Relaxed structures from a DFT study of ZrCp(NMe2)3 adsorbed on θ-TaN(0001), with a full layer of NH in the places of the next N

They can include metastable forms and reference structures, such as a clean host or a free molecule. Learned potentials proposed many of the starting structures, and made any amorphous part.

A slab (C11H35N51Ta48Zr), relaxed in r2SCAN+rVV10 with the first 36 atoms held:
146
Lattice="10.1499 0 0 -5.0749 8.79 0 0 0 35" pbc="T T F"
Ta 0 0 5
Ta 5.075 0 5
Ta 2.537 1.465 5
Ta 7.612 1.465 5
Ta 0 2.93 5
Ta 5.075 2.93 5
Ta -2.537 4.395 5
Ta 2.537 4.395 5
Ta 0 5.86 5
Ta 5.075 5.86 5
Ta -2.537 7.325 5
Ta 2.537 7.325 5
N 3.383 0 6.44
N 8.458 0 6.44
N 0.846 1.465 6.44
N 5.921 1.465 6.44
N -1.692 2.93 6.44
N 3.383 2.93 6.44
N 0.846 4.395 6.44
N 5.921 4.395 6.44
N -1.692 5.86 6.44
N 3.383 5.86 6.44
N -4.229 7.325 6.44
N 0.846 7.325 6.44
Ta 0 0 7.88
Ta 5.075 0 7.88
Ta 2.537 1.465 7.88
Ta 7.612 1.465 7.88
Ta 0 2.93 7.88
Ta 5.075 2.93 7.88
Ta -2.537 4.395 7.88
Ta 2.537 4.395 7.88
Ta 0 5.86 7.88
Ta 5.075 5.86 7.88
Ta -2.537 7.325 7.88
Ta 2.537 7.325 7.88
N 3.383 0 9.313
N 8.457 0 9.313
N 0.845 1.465 9.313
N 5.92 1.464 9.313
N -1.692 2.929 9.313
N 3.384 2.929 9.312
N 0.845 4.395 9.313
N 5.921 4.395 9.313
N -1.692 5.859 9.313
N 3.383 5.86 9.312
N -4.23 7.324 9.312
N 0.845 7.325 9.313
Ta 10.149 -0.001 10.769
Ta 2.537 1.464 10.769
Ta 7.611 1.464 10.771
Ta -0.001 2.929 10.771
Ta 5.075 2.928 10.771
Ta 2.537 4.394 10.768
Ta 7.612 4.393 10.771
Ta -0.001 5.859 10.77
Ta 5.075 5.859 10.77
Ta -2.538 7.324 10.768
Ta 2.536 7.324 10.77
Ta -0.001 8.789 10.772
N 3.383 0.001 12.174
N 8.457 0 12.174
N 0.844 1.466 12.174
N 5.919 1.463 12.179
N -1.691 2.928 12.177
N 3.384 2.929 12.173
N 0.846 4.396 12.174
N 5.921 4.395 12.177
N -1.693 5.86 12.174
N 3.384 5.86 12.174
N 0.845 7.324 12.178
N 5.919 7.324 12.173
Ta 10.148 0 13.633
Ta 2.535 1.466 13.634
Ta 7.61 1.463 13.641
Ta -0.001 2.931 13.644
Ta 5.075 2.928 13.64
Ta 2.54 4.394 13.626
Ta 7.614 4.391 13.638
Ta -0.005 5.86 13.641
Ta 5.074 5.859 13.645
Ta -2.54 7.324 13.629
Ta 2.537 7.324 13.635
Ta -0.002 8.786 13.649
N 3.372 0.002 14.868
N 8.462 -0.001 14.87
N 0.847 1.464 14.873
N 5.922 1.468 14.879
N -1.692 2.929 14.877
N 3.378 2.932 14.864
N 0.857 4.401 14.865
N 5.926 4.397 14.874
N -1.698 5.866 14.87
N 3.377 5.859 14.869
N -4.225 7.333 14.869
N 0.854 7.319 14.875
H 3.332 0.011 15.877
H 0.826 1.433 15.884
H 5.935 1.496 15.891
H 3.361 2.949 15.875
H 8.461 2.919 15.89
H 0.929 4.441 15.871
H 5.972 4.395 15.884
H 3.329 5.824 15.881
H -1.751 5.925 15.877
H 0.923 7.29 15.885
H -4.213 7.373 15.88
H 3.4 8.775 15.882
H -0.166 8.668 17.132
H -0.673 4.836 17.219
H 5.108 5.933 17.172
H 4.707 3.576 17.297
H 1.242 2.998 17.476
H 7.2 0.445 17.631
H -0.878 7.174 17.745
C -0.232 8.011 18.012
C -0.25 4.5 18.156
C 4.632 6.054 18.156
H 4.2 7.059 18.178
C 0.76 3.521 18.291
C 4.217 3.721 18.272
H 3.472 2.934 18.393
N 3.62 5.035 18.38
N 1.082 7.562 18.424
C 1.941 8.725 18.591
H -0.727 8.59 18.811
H 5.425 6.014 18.921
H 4.993 3.569 19.04
H 2.905 8.456 19.028
Zr 1.812 5.733 19.126
H 6.555 0.675 19.265
C -0.59 4.958 19.453
C 1.046 3.374 19.669
H -1.324 5.716 19.688
H 1.783 2.713 20.101
C 0.207 4.259 20.388
N 2.543 6.399 20.941
H 4.236 5.169 21.035
H 0.921 7.704 21.216
H 0.189 4.383 21.461
C 3.631 5.805 21.684
C 1.743 7.261 21.785
H 4.288 6.576 22.114
H 2.344 8.084 22.2
H 3.272 5.189 22.525
H 1.308 6.718 22.641

A slab (C11H35N51Ta48Zr), relaxed in r2SCAN+rVV10 with the first 36 atoms held:
146
Lattice="10.1499 0 0 -5.0749 8.79 0 0 0 35" pbc="T T F"
Ta 0 0 5
Ta 5.075 0 5
Ta 2.537 1.465 5
Ta 7.612 1.465 5
Ta 0 2.93 5
Ta 5.075 2.93 5
Ta -2.537 4.395 5
Ta 2.537 4.395 5
Ta 0 5.86 5
Ta 5.075 5.86 5
Ta -2.537 7.325 5
Ta 2.537 7.325 5
N 3.383 0 6.44
N 8.458 0 6.44
N 0.846 1.465 6.44
N 5.921 1.465 6.44
N -1.692 2.93 6.44
N 3.383 2.93 6.44
N 0.846 4.395 6.44
N 5.921 4.395 6.44
N -1.692 5.86 6.44
N 3.383 5.86 6.44
N -4.229 7.325 6.44
N 0.846 7.325 6.44
Ta 0 0 7.88
Ta 5.075 0 7.88
Ta 2.537 1.465 7.88
Ta 7.612 1.465 7.88
Ta 0 2.93 7.88
Ta 5.075 2.93 7.88
Ta -2.537 4.395 7.88
Ta 2.537 4.395 7.88
Ta 0 5.86 7.88
Ta 5.075 5.86 7.88
Ta -2.537 7.325 7.88
Ta 2.537 7.325 7.88
N 8.458 0 9.312
N 0.845 1.464 9.313
N 5.92 1.464 9.313
N -1.692 2.929 9.312
N 3.383 2.929 9.313
N 0.845 4.394 9.313
N 5.92 4.394 9.313
N -1.692 5.86 9.313
N 3.383 5.859 9.313
N -4.229 7.324 9.313
N 0.845 7.325 9.312
N -1.692 8.789 9.313
Ta 2.536 1.463 10.77
Ta 7.612 1.464 10.77
Ta 0 2.928 10.77
Ta 5.073 2.928 10.771
Ta 2.537 4.393 10.771
Ta 7.611 4.394 10.768
Ta -0.001 5.859 10.769
Ta 5.074 5.858 10.771
Ta -2.539 7.323 10.772
Ta 2.536 7.323 10.768
Ta -0.002 8.789 10.77
Ta 5.074 8.788 10.77
N 8.456 0 12.173
N 0.845 1.463 12.175
N 5.921 1.465 12.176
N -1.69 2.929 12.174
N 3.382 2.928 12.176
N 0.845 4.395 12.176
N 5.92 4.392 12.174
N -1.692 5.86 12.174
N 3.382 5.858 12.174
N 0.844 7.326 12.172
N 5.919 7.322 12.178
N -1.694 8.787 12.177
Ta 5.071 0 13.638
Ta 2.536 1.46 13.635
Ta 7.613 1.466 13.642
Ta 0 2.927 13.642
Ta 5.072 2.927 13.642
Ta 2.537 4.392 13.64
Ta 7.611 4.393 13.624
Ta 0 5.863 13.636
Ta 5.073 5.852 13.643
Ta -2.541 7.322 13.648
Ta 2.535 7.323 13.628
Ta 5.072 8.788 13.634
N 3.384 0.002 14.877
N 0.849 1.46 14.868
N 5.925 1.464 14.875
N -1.691 2.939 14.869
N 3.38 2.926 14.874
N 0.843 4.402 14.872
N 5.93 4.39 14.868
N -1.689 5.85 14.865
N 3.376 5.87 14.867
N 0.85 7.33 14.87
N 5.912 7.326 14.877
N 3.38 8.784 14.868
H 3.404 0.019 15.89
H 0.88 1.43 15.878
H 5.943 1.468 15.888
H 3.373 2.912 15.886
H -1.684 3.009 15.88
H 0.833 4.419 15.882
H 6.008 4.361 15.878
H -1.684 5.773 15.872
H 3.353 5.915 15.876
H 0.87 7.372 15.881
H 5.845 7.353 15.886
H 3.357 8.766 15.879
H 4.286 4.652 17.13
H 9.263 1.414 17.171
H -2.774 6.99 17.203
H 0.955 2.929 17.294
H -0.235 6.217 17.473
H 4.929 2.383 17.636
H 5.235 6.013 17.731
C 4.825 5.04 18.006
C -2.278 6.786 18.143
H 7.829 1.646 18.168
C 8.917 1.766 18.153
C 0.59 3.277 18.273
C -0.93 6.387 18.284
N -0.846 3.149 18.381
N 5.863 4.121 18.424
H 0.91 4.312 18.4
C 5.276 2.8 18.596
H 4.077 5.192 18.804
H 9.338 1.094 18.919
H 5.984 2.098 19.04
H 1.106 2.671 19.036
Zr -2.338 4.386 19.126
H 4.402 2.839 19.266
C -2.849 6.864 19.437
C -0.666 6.219 19.665
H -3.87 7.131 19.666
H 0.27 5.905 20.102
C -1.852 6.518 20.378
N 7.594 3.423 20.942
H -0.665 2.527 21.026
H 5.668 4.214 21.226
H -1.975 6.478 21.45
C -1.511 2.749 21.678
C 6.456 3.706 21.791
H 8.276 1.8 22.103
H 6.027 2.782 22.205
H -1.14 3.354 22.523
H 6.725 4.347 22.647

A slab (C11H35N51Ta48Zr), relaxed in r2SCAN+rVV10 with the first 36 atoms held:
146
Lattice="10.1499 0 0 -5.0749 8.79 0 0 0 35" pbc="T T F"
Ta 0 0 5
Ta 5.075 0 5
Ta 2.537 1.465 5
Ta 7.612 1.465 5
Ta 0 2.93 5
Ta 5.075 2.93 5
Ta -2.537 4.395 5
Ta 2.537 4.395 5
Ta 0 5.86 5
Ta 5.075 5.86 5
Ta -2.537 7.325 5
Ta 2.537 7.325 5
N 3.383 0 6.44
N 8.458 0 6.44
N 0.846 1.465 6.44
N 5.921 1.465 6.44
N -1.692 2.93 6.44
N 3.383 2.93 6.44
N 0.846 4.395 6.44
N 5.921 4.395 6.44
N -1.692 5.86 6.44
N 3.383 5.86 6.44
N -4.229 7.325 6.44
N 0.846 7.325 6.44
Ta 0 0 7.88
Ta 5.075 0 7.88
Ta 2.537 1.465 7.88
Ta 7.612 1.465 7.88
Ta 0 2.93 7.88
Ta 5.075 2.93 7.88
Ta -2.537 4.395 7.88
Ta 2.537 4.395 7.88
Ta 0 5.86 7.88
Ta 5.075 5.86 7.88
Ta -2.537 7.325 7.88
Ta 2.537 7.325 7.88
N 8.458 -0.001 9.313
N 0.845 1.464 9.312
N 5.92 1.464 9.313
N -1.692 2.929 9.312
N 3.383 2.93 9.312
N 0.845 4.395 9.313
N 5.92 4.395 9.312
N -1.691 5.86 9.313
N 3.384 5.86 9.313
N -4.229 7.324 9.313
N 0.846 7.324 9.313
N -1.692 8.789 9.313
Ta 2.537 1.464 10.768
Ta 7.611 1.463 10.77
Ta -0.001 2.928 10.77
Ta 5.074 2.929 10.769
Ta 2.537 4.394 10.77
Ta 7.611 4.394 10.768
Ta 0 5.859 10.771
Ta 5.075 5.859 10.772
Ta -2.538 7.323 10.771
Ta 2.537 7.323 10.77
Ta 0 8.788 10.771
Ta 5.075 8.788 10.77
N 0.845 1.466 12.173
N 5.92 1.464 12.176
N 3.382 2.931 12.173
N 8.457 2.927 12.174
N 0.844 4.393 12.177
N 5.919 4.394 12.174
N -1.69 5.858 12.175
N 3.385 5.859 12.177
N -4.227 7.324 12.178
N 0.846 7.324 12.176
N -1.691 8.788 12.174
N 3.383 8.789 12.175
Ta 0.001 -0.001 13.634
Ta 2.537 1.464 13.628
Ta 7.611 1.461 13.641
Ta -0.005 2.927 13.642
Ta 5.069 2.929 13.637
Ta 2.536 4.396 13.638
Ta 7.611 4.393 13.624
Ta 0 5.859 13.642
Ta 5.076 5.86 13.648
Ta -2.533 7.321 13.644
Ta 2.539 7.322 13.635
Ta 0 8.787 13.641
N 3.38 0.011 14.867
N 0.854 1.466 14.868
N 5.918 1.471 14.872
N 3.378 2.929 14.87
N 8.452 2.934 14.869
N 0.846 4.392 14.876
N 5.929 4.389 14.865
N -1.691 5.85 14.868
N 3.383 5.861 14.877
N -4.224 7.333 14.878
N 0.852 7.326 14.874
N 3.387 8.786 14.868
H 3.364 0.061 15.877
H 0.894 1.482 15.878
H 5.92 1.493 15.882
H 3.341 2.939 15.881
H 8.397 2.968 15.88
H 0.844 4.383 15.888
H 6.004 4.354 15.871
H -1.694 5.773 15.879
H 3.367 5.858 15.89
H 0.877 7.331 15.886
H -4.206 7.411 15.886
H 3.409 8.748 15.878
H -1.095 7.411 17.135
H -0.764 1.469 17.166
H 5.49 5.895 17.206
H 7.155 0.627 17.29
H 4.897 3.305 17.455
H 0.549 5.713 17.633
H -2.747 7.267 17.738
C -1.699 7.134 18.011
C -0.897 1.953 18.144
H -0.254 2.839 18.148
C 5.417 5.356 18.141
C 7.037 1.119 18.268
C 5.094 3.986 18.272
H 5.98 1.355 18.398
N 7.861 2.303 18.372
N -1.423 5.773 18.421
C 0.015 5.62 18.592
H -1.455 7.853 18.812
H -0.519 1.263 18.917
H 7.31 0.371 19.031
H 0.268 4.654 19.035
Zr 7.528 4.212 19.12
H 0.418 6.394 19.265
C 5.629 5.88 19.44
C 5.108 3.663 19.65
H 5.902 6.898 19.678
H 4.917 2.69 20.08
C 5.434 4.835 20.373
N -1.682 3.922 20.938
H 8.287 1.837 21.022
H -1.403 5.984 21.223
H 5.528 4.913 21.446
C 8.517 2.68 21.676
C -1.36 5.049 21.788
H -0.634 2.514 22.108
H -0.345 4.957 22.204
H 7.802 2.666 22.515
H -2.051 5.136 22.642

A slab (C11H35N51Ta48Zr), relaxed in r2SCAN+rVV10 with the first 36 atoms held:
146
Lattice="10.1499 0 0 -5.0749 8.79 0 0 0 35" pbc="T T F"
Ta 0 0 5
Ta 5.075 0 5
Ta 2.537 1.465 5
Ta 7.612 1.465 5
Ta 0 2.93 5
Ta 5.075 2.93 5
Ta -2.537 4.395 5
Ta 2.537 4.395 5
Ta 0 5.86 5
Ta 5.075 5.86 5
Ta -2.537 7.325 5
Ta 2.537 7.325 5
N 3.383 0 6.44
N 8.458 0 6.44
N 0.846 1.465 6.44
N 5.921 1.465 6.44
N -1.692 2.93 6.44
N 3.383 2.93 6.44
N 0.846 4.395 6.44
N 5.921 4.395 6.44
N -1.692 5.86 6.44
N 3.383 5.86 6.44
N -4.229 7.325 6.44
N 0.846 7.325 6.44
Ta 0 0 7.88
Ta 5.075 0 7.88
Ta 2.537 1.465 7.88
Ta 7.612 1.465 7.88
Ta 0 2.93 7.88
Ta 5.075 2.93 7.88
Ta -2.537 4.395 7.88
Ta 2.537 4.395 7.88
Ta 0 5.86 7.88
Ta 5.075 5.86 7.88
Ta -2.537 7.325 7.88
Ta 2.537 7.325 7.88
N 3.383 0 9.313
N 8.458 0 9.312
N 0.847 1.465 9.313
N 5.921 1.465 9.313
N -1.692 2.93 9.313
N 3.384 2.929 9.313
N 0.846 4.394 9.312
N 5.92 4.394 9.313
N -1.692 5.859 9.312
N 3.383 5.86 9.312
N -4.229 7.324 9.312
N 0.846 7.325 9.312
Ta 0 -0.001 10.768
Ta 5.074 0 10.77
Ta 2.538 1.464 10.772
Ta 7.612 1.464 10.771
Ta 0 2.929 10.77
Ta 5.074 2.928 10.772
Ta 2.537 4.393 10.769
Ta 7.611 4.393 10.77
Ta -0.001 5.859 10.768
Ta 5.074 5.858 10.769
Ta -2.539 7.324 10.77
Ta 2.537 7.324 10.77
N 8.458 0 12.174
N 0.849 1.466 12.175
N 5.923 1.465 12.178
N -1.691 2.93 12.175
N 3.384 2.928 12.178
N 0.846 4.395 12.172
N 5.919 4.393 12.177
N -1.692 5.859 12.174
N 3.381 5.861 12.174
N 0.845 7.324 12.174
N 5.919 7.323 12.172
N -1.693 8.787 12.177
Ta 0.003 0.001 13.627
Ta 5.074 0.001 13.633
Ta 7.615 1.467 13.643
Ta 0.003 2.929 13.636
Ta 5.076 2.925 13.648
Ta 2.536 4.394 13.631
Ta 7.61 4.393 13.638
Ta 0 5.858 13.633
Ta 5.07 5.856 13.635
Ta -2.543 7.321 13.638
Ta 2.534 7.326 13.641
Ta 2.541 1.46 13.651
N 8.468 0 14.864
N 0.841 1.466 14.875
N 5.925 1.458 14.876
N -1.683 2.937 14.872
N 3.381 2.94 14.871
N 0.847 4.398 14.869
N 5.922 4.401 14.877
N -1.685 5.861 14.868
N 3.384 5.861 14.871
N 0.84 7.326 14.87
N 5.912 7.326 14.862
N -1.686 8.779 14.876
H 5.93 1.385 15.886
H 0.784 1.484 15.886
H -1.67 2.98 15.883
H 3.347 3.019 15.877
H 0.856 4.412 15.881
H 5.938 4.44 15.888
H 3.388 5.846 15.884
H -1.634 5.876 15.878
H 0.801 7.339 15.882
H 5.895 7.344 15.871
H -1.631 8.709 15.885
H 3.448 8.776 15.872
H 7.891 1.349 17.112
H 2.615 1.453 17.15
H 2.542 7.628 17.217
H 4.934 2.755 17.327
H -2.948 6.536 17.257
H -3.251 8.194 17.778
H -0.905 5.376 17.994
C 3.089 1.764 18.072
C -2.877 7.225 18.111
C 7.548 1.362 18.157
C 4.315 2.459 18.164
H 7.08 2.33 18.337
C 2.214 7.784 18.256
N 6.635 0.278 18.439
H 1.542 6.956 18.501
N -1.521 7.319 18.609
H 8.446 1.3 18.794
C -1.035 5.981 18.907
H -3.565 6.84 18.884
H 3.099 7.687 18.906
Zr 4.729 0.144 19.232
C 2.612 1.541 19.387
H -0.079 6.009 19.434
C 4.601 2.662 19.535
H -1.743 5.438 19.554
H 1.703 1.022 19.655
H 5.477 3.15 19.939
C 3.546 2.099 20.292
H 7.268 0.063 21.112
N 0.191 8.241 21.104
H 3.474 2.087 21.369
H -1.76 7.548 21.459
C 1.435 8.477 21.801
C -0.824 7.726 21.997
H 1.817 7.551 22.258
H -0.515 6.77 22.447
H 6.396 0.42 22.616
H -1.038 8.417 22.829

A slab (C11H35N51Ta48Zr), relaxed in rev-vdW-DF2 with the first 36 atoms held:
146
Lattice="10.1844 0 0 -5.0922 8.8199 0 0 0 35.119" pbc="T T F"
Ta 0 0 5.017
Ta 5.092 0 5.017
Ta 2.546 1.47 5.017
Ta 7.638 1.47 5.017
Ta 0 2.94 5.017
Ta 5.092 2.94 5.017
Ta -2.546 4.41 5.017
Ta 2.546 4.41 5.017
Ta 0 5.88 5.017
Ta 5.092 5.88 5.017
Ta -2.546 7.35 5.017
Ta 2.546 7.35 5.017
N 3.394 0 6.462
N 8.487 0 6.462
N 0.849 1.47 6.462
N 5.941 1.47 6.462
N -1.698 2.94 6.462
N 3.395 2.94 6.462
N 0.849 4.41 6.462
N 5.941 4.41 6.462
N -1.698 5.88 6.462
N 3.394 5.88 6.462
N -4.243 7.35 6.462
N 0.849 7.35 6.462
Ta 0 0 7.907
Ta 5.092 0 7.907
Ta 2.546 1.47 7.907
Ta 7.638 1.47 7.907
Ta 0 2.94 7.907
Ta 5.092 2.94 7.907
Ta -2.546 4.41 7.907
Ta 2.546 4.41 7.907
Ta 0 5.88 7.907
Ta 5.092 5.88 7.907
Ta -2.546 7.35 7.907
Ta 2.546 7.35 7.907
N 3.395 0 9.345
N 8.487 0 9.345
N 0.848 1.47 9.345
N 5.941 1.47 9.345
N -1.698 2.94 9.345
N 3.395 2.94 9.344
N 0.848 4.41 9.345
N 5.941 4.41 9.345
N -1.698 5.88 9.345
N 3.395 5.88 9.344
N -4.244 7.35 9.344
N 0.848 7.35 9.345
Ta 5.091 -0.001 10.808
Ta 10.183 0 10.805
Ta 2.545 1.47 10.805
Ta 7.637 1.469 10.807
Ta -0.001 2.94 10.807
Ta 5.092 2.939 10.807
Ta 2.545 4.41 10.804
Ta 7.638 4.409 10.807
Ta -0.001 5.88 10.807
Ta 5.092 5.879 10.807
Ta -2.547 7.349 10.805
Ta 2.545 7.35 10.806
N 3.395 0.002 12.215
N 8.486 0.001 12.215
N 0.847 1.472 12.215
N 5.94 1.469 12.219
N -1.697 2.939 12.218
N 3.396 2.94 12.214
N 0.848 4.412 12.215
N 5.941 4.411 12.217
N -1.698 5.881 12.215
N 3.395 5.881 12.215
N 5.939 7.35 12.214
N 0.848 7.35 12.218
Ta 10.183 0 13.678
Ta 2.543 1.471 13.678
Ta 7.637 1.469 13.685
Ta -0.001 2.941 13.688
Ta 5.092 2.939 13.684
Ta -2.545 4.407 13.682
Ta 2.547 4.41 13.673
Ta -0.003 5.881 13.684
Ta 5.091 5.879 13.689
Ta 2.546 7.35 13.68
Ta -2.549 7.351 13.674
Ta -0.002 8.818 13.692
N 3.385 0.003 14.918
N 8.49 0 14.922
N 0.849 1.469 14.924
N 5.942 1.474 14.929
N -1.698 2.94 14.928
N 3.39 2.941 14.916
N 0.857 4.416 14.917
N 5.945 4.412 14.925
N -1.703 5.886 14.92
N 3.389 5.879 14.922
N 0.855 7.346 14.926
N -4.24 7.357 14.921
H 3.35 0.012 15.938
H 0.835 1.443 15.945
H 3.38 2.951 15.935
H 5.98 4.409 15.945
H 0.915 4.454 15.934
H -1.747 5.938 15.939
H 3.344 5.855 15.944
H 0.913 7.316 15.946
H -4.23 7.388 15.942
H 3.408 8.814 15.943
H 5.954 1.497 15.95
H 8.486 2.931 15.95
H -0.192 8.692 17.247
H 5.112 5.983 17.337
H 4.673 3.621 17.423
H -0.717 4.887 17.36
H 1.203 3.03 17.603
H 7.226 0.429 17.749
H -0.93 7.222 17.926
C -0.261 8.062 18.156
C -0.288 4.543 18.3
C 4.645 6.088 18.337
C 0.724 3.559 18.427
C 4.187 3.756 18.411
H 4.237 7.109 18.398
H 3.427 2.97 18.523
N 3.611 5.081 18.549
N 1.052 7.603 18.577
C 1.933 8.757 18.724
H -0.742 8.684 18.943
H 5.454 6.005 19.095
H 4.973 3.575 19.176
H 2.898 8.477 19.174
Zr 1.779 5.767 19.283
H 6.572 0.704 19.388
C -0.627 4.995 19.604
C 1.013 3.402 19.809
H -1.367 5.755 19.847
H 1.754 2.731 20.239
C 0.174 4.287 20.538
N 2.476 6.433 21.121
H 4.163 5.178 21.232
H 0.862 7.769 21.374
H 0.154 4.402 21.619
C 3.542 5.811 21.882
C 1.664 7.296 21.961
H 4.199 6.574 22.349
H 2.273 8.104 22.414
H 3.153 5.178 22.708
H 1.192 6.74 22.8

A slab (C11H35N51Ta48Zr), relaxed in vdW-DF2 with the first 36 atoms held:
146
Lattice="10.427 0 0 -5.2135 9.03 0 0 0 35.9555" pbc="T T F"
Ta 0 0 5.136
Ta 5.214 0 5.136
Ta 2.606 1.505 5.136
Ta 7.82 1.505 5.136
Ta 0 3.01 5.136
Ta 5.214 3.01 5.136
Ta -2.606 4.515 5.136
Ta 2.606 4.515 5.136
Ta 0 6.02 5.136
Ta 5.213 6.02 5.136
Ta -2.606 7.525 5.136
Ta 2.606 7.525 5.136
N 3.475 0 6.616
N 8.689 0 6.616
N 0.869 1.505 6.616
N 6.083 1.505 6.616
N -1.738 3.01 6.616
N 3.475 3.01 6.616
N 0.869 4.515 6.616
N 6.083 4.515 6.616
N -1.738 6.02 6.616
N 3.475 6.02 6.616
N -4.345 7.525 6.616
N 0.869 7.525 6.616
Ta 0 0 8.095
Ta 5.214 0 8.095
Ta 2.606 1.505 8.095
Ta 7.82 1.505 8.095
Ta 0 3.01 8.095
Ta 5.214 3.01 8.095
Ta -2.606 4.515 8.095
Ta 2.606 4.515 8.095
Ta 0 6.02 8.095
Ta 5.213 6.02 8.095
Ta -2.606 7.525 8.095
Ta 2.606 7.525 8.095
N 3.476 0 9.566
N 8.689 0 9.566
N 0.868 1.505 9.566
N 6.082 1.504 9.567
N -1.738 3.009 9.566
N 3.476 3.009 9.566
N 0.868 4.514 9.566
N 6.082 4.514 9.566
N -1.738 6.019 9.566
N 3.476 6.02 9.566
N -4.345 7.524 9.566
N 0.869 7.525 9.566
Ta 10.426 -0.001 11.064
Ta 2.606 1.504 11.064
Ta 7.819 1.504 11.066
Ta -0.001 3.009 11.066
Ta 5.213 3.009 11.065
Ta 2.607 4.514 11.063
Ta 7.82 4.514 11.065
Ta -0.001 6.019 11.065
Ta 5.213 6.019 11.065
Ta -2.607 7.524 11.064
Ta 2.606 7.525 11.065
Ta -0.001 9.029 11.066
N 3.476 0 12.506
N 8.689 0 12.506
N 0.868 1.505 12.506
N 6.082 1.504 12.509
N -1.737 3.008 12.508
N 3.476 3.009 12.505
N 0.869 4.515 12.506
N 6.083 4.515 12.508
N -1.738 6.019 12.506
N 3.476 6.02 12.506
N 0.869 7.524 12.508
N 6.082 7.524 12.506
Ta 2.605 1.505 14.007
Ta 7.819 1.503 14.013
Ta -0.001 3.01 14.015
Ta 5.214 3.009 14.012
Ta -2.605 4.511 14.011
Ta 2.609 4.514 14.003
Ta -0.003 6.02 14.01
Ta 5.213 6.019 14.016
Ta -2.608 7.524 14.005
Ta 2.608 7.525 14.009
Ta -0.001 9.027 14.018
Ta 5.213 9.029 14.008
N 3.468 0.003 15.258
N 8.692 0 15.261
N 0.87 1.504 15.263
N 6.083 1.507 15.267
N -1.737 3.009 15.266
N 3.473 3.009 15.255
N 0.877 4.52 15.255
N 6.087 4.516 15.262
N -1.741 6.024 15.26
N 3.472 6.019 15.26
N -4.341 7.53 15.26
N 0.876 7.519 15.261
H 3.442 0.011 16.273
H 0.858 1.485 16.28
H 6.09 1.522 16.284
H 3.467 3.013 16.27
H 8.688 3 16.284
H 0.916 4.548 16.268
H 6.114 4.516 16.278
H 3.437 6.003 16.276
H -1.764 6.054 16.276
H 0.923 7.491 16.276
H -4.334 7.55 16.277
H 3.486 9.027 16.278
H -0.264 8.736 17.703
H 4.77 3.816 17.81
H -0.733 4.887 17.83
H 5.232 6.202 17.803
H 1.242 3.082 18.007
H 7.28 0.354 18.122
H -0.925 7.262 18.419
C -0.289 8.125 18.616
C -0.274 4.545 18.745
C 0.77 3.585 18.839
C 4.299 3.919 18.798
C 4.772 6.278 18.799
H 3.541 3.141 18.892
H 4.371 7.289 18.9
N 3.716 5.26 18.981
N 1.067 7.713 19.017
C 1.925 8.915 19.108
H -0.768 8.735 19.401
H 5.082 3.721 19.549
H 5.574 6.159 19.547
H 2.908 8.671 19.514
Zr 1.834 5.869 19.741
H 6.689 0.642 19.771
C -0.608 4.962 20.067
C 1.086 3.41 20.217
H -1.37 5.68 20.333
H 1.835 2.745 20.621
C 0.229 4.258 20.977
N 2.536 6.584 21.593
H 4.259 5.363 21.715
H 0.914 7.918 21.872
H 0.212 4.343 22.053
C 3.654 6.008 22.354
C 1.733 7.477 22.444
H 4.305 6.797 22.759
H 2.347 8.297 22.846
H 3.303 5.408 23.21
H 1.299 6.943 23.306
